Relaxed structures: Fd-3m Ge(100) on P63mc BeO(10-10)

3 cells of Ge(100) on 4 of BeO(10-10), with [001] along [1-210]; the film is strained by +2.9% and −5.0% in the plane and +1.3% along its normal. The learned potential PET-MAD placed the film on the substrate, for up to three pairs of terminations. DFT then relaxed up to 6 Å on each side of the interface, with the rest of the substrate held and the rest of the film rigid, and the same atoms of each slab alone.

The strained slab of Fd-3m Ge(100) alone (Ge48H6), relaxed in r2SCAN+rVV10:
54
Lattice="-5.3774 0 0 -2.6887 -8.7324 0 0 0 35.84" pbc="T T F"
Ge -6.3 -5.582 6.613
Ge -2.209 -0.826 7.226
Ge -4.723 -3.823 7.508
Ge -5.146 -7.301 8.08
Ge -2.535 -4.66 8.307
Ge -5.464 -1.638 8.288
Ge -3.728 -0.403 9.552
Ge -3.741 -6.244 9.742
Ge -1.169 -3.315 9.813
Ge -2.366 -7.683 11.121
Ge -5.093 -4.767 11.159
Ge -2.461 -1.779 11.17
Ge -6.461 -6.184 12.579
Ge -3.772 -3.273 12.579
Ge -1.084 -0.362 12.579
Ge -5.117 -7.639 14.011
Ge -2.428 -4.729 14.011
Ge -5.117 -1.818 14.011
Ge -3.772 -6.184 15.444
Ge -1.084 -3.273 15.444
Ge -3.773 -0.362 15.444
Ge -2.428 -7.639 16.876
Ge -5.117 -4.729 16.876
Ge -2.428 -1.818 16.876
Ge -6.461 -6.184 18.309
Ge -3.772 -3.273 18.309
Ge -1.084 -0.362 18.309
Ge -5.117 -7.639 19.741
Ge -2.428 -4.729 19.741
Ge -5.117 -1.818 19.741
Ge -3.772 -6.184 21.174
Ge -1.084 -3.273 21.174
Ge -3.773 -0.362 21.174
Ge -2.428 -7.639 22.606
Ge -5.117 -4.729 22.606
Ge -2.428 -1.818 22.606
Ge -6.461 -6.183 24.038
Ge -3.773 -3.272 24.038
Ge -1.084 -0.361 24.038
Ge -5.117 -7.638 25.473
Ge -2.428 -4.728 25.473
Ge -5.117 -1.817 25.473
Ge -3.775 -6.182 26.896
Ge -1.086 -3.271 26.896
Ge -3.775 -0.36 26.896
Ge -2.424 -7.631 28.293
Ge -5.112 -4.721 28.293
Ge -2.424 -1.81 28.293
H -3.37 -8.337 29.247
H -6.839 -6.917 29.223
H -6.059 -5.426 29.247
H -4.151 -4.006 29.223
H -3.37 -2.515 29.247
H -1.462 -1.095 29.223
